Relaxed structures: P-4m2 Si3Ge(110) [diamond structure (100)] on Fm-3m RbBr(100)

4 cells of Si3Ge(110) on 5 of RbBr(100), with [001] along [01-3]; the film is strained by −0.9% and −1.4% in the plane and +1.1% along its normal. The learned potential PET-MAD placed the film on the substrate, for up to three pairs of terminations. DFT then relaxed up to 6 Å on each side of the interface, with the rest of the substrate held and the rest of the film rigid, and the same atoms of each slab alone.

The interface (Br30Ge36H16Rb30Si108), relaxed in r2SCAN+rVV10:
220
Lattice="4.8483 9.6966 0 -9.6966 4.8483 0 0 0 60.48" pbc="T T F"
Rb -2.424 2.425 7.455
Br -4.849 4.847 7.454
Br -0.001 4.847 7.454
Rb -7.272 7.273 7.455
Rb -2.424 7.273 7.455
Rb 2.424 7.273 7.455
Br -4.85 9.696 7.454
Br -0.001 9.696 7.454
Br 4.847 9.696 7.454
Rb -2.424 12.121 7.455
Br -2.429 2.424 10.877
Rb -9.685 4.857 10.869
Rb -4.837 4.857 10.869
Rb 0.011 4.857 10.869
Br -7.277 7.273 10.877
Br -2.429 7.273 10.877
Br 2.419 7.273 10.877
Rb -4.837 9.705 10.869
Rb 0.011 9.705 10.869
Br -2.429 12.121 10.877
Br 0 0 14.309
Rb -2.424 2.424 14.309
Br -4.848 4.848 14.309
Br 0 4.848 14.309
Rb -7.272 7.272 14.309
Rb -2.424 7.272 14.309
Rb 2.424 7.272 14.309
Br -4.848 9.697 14.309
Br 0 9.697 14.309
Rb -2.424 12.121 14.309
Rb 0 0 17.737
Br -2.424 2.424 17.737
Rb -4.848 4.848 17.737
Rb 0 4.848 17.737
Br -7.272 7.272 17.737
Br -2.424 7.272 17.737
Br 2.424 7.272 17.737
Rb -4.848 9.697 17.737
Rb 0 9.697 17.737
Br -2.424 12.121 17.737
Rb -7.184 7.318 21.141
Rb -2.398 2.437 21.235
Br -4.795 4.845 21.157
Br -9.652 4.893 21.19
Br 0.034 4.868 21.208
Rb -2.399 7.323 21.22
Rb 2.512 7.278 21.223
Br -4.804 9.733 21.225
Rb -2.37 12.09 21.175
Br 0.102 9.679 21.326
Br -7.089 7.49 24.472
Br -2.269 12.163 24.496
Rb -9.261 5.028 24.594
Rb -4.865 4.952 24.593
Rb 0.173 4.952 24.633
Br -2.297 7.197 24.596
Br -2.368 2.52 24.932
Br 2.829 7.372 24.857
Rb -0.045 9.715 25.023
Rb -4.53 9.682 25.206
Si 3.139 8.862 26.969
Ge -3.038 2.59 27.638
Si -3.448 4.951 28.027
Si 0.487 4.372 28.125
Ge -6.74 8.986 28.244
Si -2.193 10.175 28.305
Ge -1.417 6.164 28.441
Si -5.676 5.122 28.458
Si -0.822 2.565 28.645
Ge -4.749 13.326 28.554
Si 2.425 7.772 28.845
Si 0.076 11.008 28.804
Si -6.049 7.084 29.74
Si -2.071 8.274 29.764
Si -3.43 11.658 29.761
Si 0.142 0.81 29.86
Si -4.707 3.437 29.904
Si 2.695 5.764 29.977
Si 1.332 9.44 30.029
Si -1.053 4.481 30.157
Ge -4.069 7.62 31.08
Si -7.732 6.389 31.231
Si -5.166 11.152 31.315
Ge -1.756 12.487 31.291
Si -2.945 3.92 31.414
Ge 0.862 5.206 31.403
Si -0.438 8.749 31.372
Ge 3.193 10.055 31.364
Si -3.507 5.823 32.644
Si 1.377 3.299 32.694
Si -7.101 4.638 32.687
Si 3.819 8.14 32.664
Si -4.608 9.364 32.685
Si -1.075 10.618 32.666
Si -2.23 2.166 32.754
Si 0.194 7.006 32.76
Si -0.43 2.744 34.085
Si -5.278 5.168 34.085
Ge -1.641 6.38 34.071
Si 1.994 7.593 34.085
Ge -6.489 8.804 34.071
Si -2.854 10.017 34.085
Ge 0.783 11.228 34.071
Ge -4.065 13.652 34.071
Si 0.197 0.947 35.46
Si -4.651 3.372 35.46
Si -1.056 4.541 35.46
Si 2.621 5.796 35.46
Si -5.905 6.965 35.46
Si -2.227 8.22 35.46
Si 1.368 9.39 35.46
Si -3.48 11.814 35.46
Si -2.854 3.956 36.849
Ge 0.783 5.168 36.836
Si -7.702 6.381 36.849
Ge -4.065 7.592 36.836
Si -0.43 8.805 36.849
Ge 3.207 10.016 36.836
Si -5.278 11.229 36.849
Ge -1.641 12.44 36.836
Si -2.227 2.159 38.224
Si 1.368 3.329 38.225
Si -7.076 4.584 38.224
Si -3.48 5.753 38.225
Si 0.197 7.008 38.224
Si 3.792 8.178 38.225
Si -4.651 9.432 38.224
Si -1.056 10.602 38.225
Si -0.43 2.744 39.614
Si -5.278 5.168 39.614
Ge -1.641 6.38 39.6
Si 1.994 7.593 39.614
Ge -6.489 8.804 39.6
Si -2.854 10.017 39.614
Ge 0.783 11.228 39.6
Ge -4.065 13.652 39.6
Si 0.197 0.947 40.989
Si -4.651 3.372 40.989
Si -1.056 4.541 40.989
Si 2.621 5.796 40.989
Si -5.905 6.965 40.989
Si -2.227 8.22 40.989
Si 1.368 9.39 40.989
Si -3.48 11.814 40.989
Si -2.854 3.956 42.378
Ge 0.783 5.168 42.365
Si -7.702 6.381 42.378
Ge -4.065 7.592 42.365
Si -0.43 8.805 42.378
Ge 3.207 10.016 42.365
Si -5.278 11.229 42.378
Ge -1.641 12.44 42.365
Si -2.227 2.159 43.753
Si 1.368 3.329 43.754
Si -7.076 4.584 43.753
Si -3.48 5.753 43.754
Si 0.197 7.008 43.753
Si 3.792 8.178 43.754
Si -4.651 9.432 43.753
Si -1.056 10.602 43.754
Si -0.43 2.744 45.142
Si -5.278 5.168 45.142
Ge -1.641 6.38 45.129
Si 1.994 7.593 45.142
Ge -6.489 8.804 45.129
Si -2.854 10.017 45.142
Ge 0.783 11.228 45.129
Ge -4.065 13.652 45.129
Si 0.189 0.956 46.523
Si -4.66 3.38 46.523
Si -1.047 4.534 46.513
Si 2.613 5.804 46.523
Si -5.895 6.958 46.513
Si -2.236 8.228 46.523
Si 1.378 9.383 46.513
Si -3.471 11.807 46.513
Si -2.844 3.959 47.891
Ge 0.774 5.166 47.907
Si -7.693 6.383 47.891
Ge -4.074 7.59 47.907
Si -0.42 8.807 47.891
Ge 3.199 10.015 47.907
Si -5.268 11.232 47.891
Ge -1.65 12.439 47.907
Si -2.255 2.171 49.283
Si 1.397 3.319 49.281
Si -7.103 4.596 49.283
Si -3.451 5.743 49.281
Si 0.17 7.02 49.283
Si 3.821 8.167 49.281
Si -4.679 9.444 49.283
Si -1.027 10.591 49.281
Si -0.411 2.694 50.61
Si -5.26 5.118 50.61
Si 2.013 7.542 50.61
Si -2.835 9.966 50.61
Ge -1.673 6.471 50.667
Ge -6.521 8.896 50.667
Ge 0.751 11.32 50.667
Ge -4.097 13.744 50.667
H -0.751 3.817 51.517
H -5.599 6.241 51.517
H 1.673 8.665 51.517
H -3.175 11.089 51.517
H -1.276 5.372 51.644
H -6.124 7.797 51.644
H 1.149 10.221 51.644
H -3.7 12.645 51.644
Si 0.12 0.975 52.045
Si -4.728 3.399 52.045
Si 2.544 5.823 52.045
Si -2.304 8.247 52.045
H -1.036 0.587 52.899
H -5.884 3.011 52.899
H -3.59 3.774 52.927
H 1.389 5.435 52.899
H -8.438 6.198 52.927
H -3.46 7.86 52.899
H -1.166 8.622 52.927
H -6.014 11.046 52.927

The strained slab of P-4m2 Si3Ge(110) [diamond structure (100)] alone (Ge36H16Si108), relaxed in r2SCAN+rVV10:
160
Lattice="4.8483 9.6966 0 -9.6966 4.8483 0 0 0 40.32" pbc="T T F"
Si 3.478 9.068 7.296
Ge -2.845 2.476 7.419
Si -3.361 4.777 8.176
Si 0.554 4.33 8.323
Ge -6.669 8.987 8.442
Ge -1.383 6.114 8.573
Si -5.556 5.109 8.711
Si -0.859 2.596 8.841
Ge -4.4 13.519 8.77
Si 2.522 7.814 8.951
Si 0.364 11.14 8.989
Si -1.857 10.307 9.137
Si -5.99 7.09 9.97
Si -2.011 8.122 10.001
Si 0.217 0.94 10.123
Si -3.39 11.79 10.139
Si -4.704 3.438 10.202
Si 2.74 5.81 10.16
Si 1.394 9.441 10.205
Si -1.016 4.506 10.348
Ge -4.032 7.617 11.334
Si -7.669 6.464 11.496
Si -2.885 3.924 11.627
Ge 0.886 5.272 11.597
Si -0.377 8.793 11.585
Ge 3.257 10.041 11.571
Si -5.165 11.169 11.568
Ge -1.669 12.56 11.632
Si 1.404 3.374 12.927
Si -3.466 5.817 12.883
Si 3.853 8.16 12.913
Si -4.573 9.376 12.924
Si -1.037 10.642 12.921
Si -2.192 2.163 12.976
Si -7.092 4.705 12.962
Si 0.219 7.041 12.993
Si -0.399 2.771 14.327
Si -5.247 5.196 14.327
Ge -1.61 6.407 14.314
Si 2.025 7.62 14.327
Ge -6.458 8.831 14.314
Si -2.823 10.044 14.327
Ge 0.814 11.255 14.314
Ge -4.034 13.68 14.314
Si 0.228 0.974 15.703
Si -4.621 3.399 15.703
Si -1.025 4.568 15.703
Si 2.652 5.823 15.703
Si -5.874 6.992 15.703
Si -2.197 8.247 15.703
Si 1.399 9.416 15.703
Si -3.45 11.841 15.703
Si -2.823 3.983 17.092
Ge 0.814 5.195 17.078
Si -7.671 6.407 17.092
Ge -4.034 7.619 17.078
Si -0.399 8.832 17.092
Ge 3.238 10.043 17.078
Si -5.247 11.256 17.092
Ge -1.61 12.467 17.078
Si -2.196 2.187 18.467
Si 1.399 3.356 18.468
Si -7.045 4.611 18.467
Si -3.45 5.78 18.468
Si 0.228 7.035 18.467
Si 3.823 8.204 18.468
Si -4.621 9.459 18.467
Si -1.026 10.629 18.468
Ge -1.61 6.407 19.843
Ge -6.458 8.831 19.843
Ge 0.814 11.255 19.843
Ge -4.034 13.68 19.843
Si -0.399 2.771 19.856
Si -5.247 5.196 19.856
Si 2.025 7.62 19.856
Si -2.823 10.044 19.856
Si 0.228 0.974 21.231
Si -4.621 3.399 21.231
Si -1.025 4.568 21.232
Si 2.652 5.823 21.231
Si -5.874 6.992 21.232
Si -2.197 8.247 21.231
Si 1.399 9.416 21.232
Si -3.45 11.841 21.232
Si -2.823 3.983 22.621
Ge 0.814 5.195 22.607
Si -7.671 6.407 22.621
Ge -4.034 7.619 22.607
Si -0.399 8.832 22.621
Ge 3.238 10.043 22.607
Si -5.247 11.256 22.621
Ge -1.61 12.467 22.607
Si -2.196 2.187 23.996
Si 1.399 3.356 23.996
Si -7.045 4.611 23.996
Si -3.45 5.78 23.996
Si 0.228 7.035 23.996
Si 3.823 8.204 23.996
Si -4.621 9.459 23.996
Si -1.026 10.629 23.996
Si -0.399 2.771 25.385
Si -5.247 5.196 25.385
Ge -1.61 6.407 25.372
Si 2.025 7.62 25.385
Ge -6.458 8.831 25.372
Si -2.823 10.044 25.385
Ge 0.814 11.255 25.372
Ge -4.034 13.68 25.372
Si 0.219 0.983 26.766
Si -4.629 3.407 26.766
Si -1.016 4.561 26.756
Si 2.643 5.831 26.766
Si -5.864 6.985 26.756
Si -2.205 8.255 26.766
Si 1.408 9.41 26.756
Si -3.44 11.834 26.756
Si -2.813 3.986 28.133
Si -7.662 6.41 28.133
Si -0.389 8.834 28.133
Si -5.238 11.258 28.133
Ge 0.805 5.193 28.15
Ge -4.043 7.617 28.15
Ge 3.229 10.042 28.15
Ge -1.619 12.466 28.15
Si -2.224 2.198 29.526
Si 1.428 3.346 29.524
Si -7.072 4.622 29.526
Si -3.42 5.77 29.524
Si 0.2 7.047 29.526
Si 3.852 8.194 29.524
Si -4.648 9.471 29.526
Si -0.996 10.618 29.524
Si -0.38 2.721 30.853
Si -5.229 5.145 30.853
Ge -1.642 6.498 30.91
Si 2.044 7.569 30.853
Ge -6.49 8.923 30.91
Si -2.805 9.994 30.853
Ge 0.782 11.347 30.91
Ge -4.066 13.771 30.91
H -0.72 3.844 31.759
H -5.568 6.268 31.759
H 1.704 8.692 31.759
H -3.144 11.116 31.759
H -1.245 5.399 31.887
H -6.093 7.824 31.887
H 1.179 10.248 31.887
H -3.669 12.672 31.887
Si 0.151 1.002 32.288
Si -4.697 3.426 32.288
Si 2.575 5.85 32.288
Si -2.273 8.274 32.288
H -1.005 0.614 33.142
H -5.853 3.038 33.142
H 1.419 5.462 33.142
H -3.429 7.887 33.142
H -3.559 3.801 33.17
H -8.408 6.225 33.17
H -1.135 8.649 33.17
H -5.984 11.073 33.17
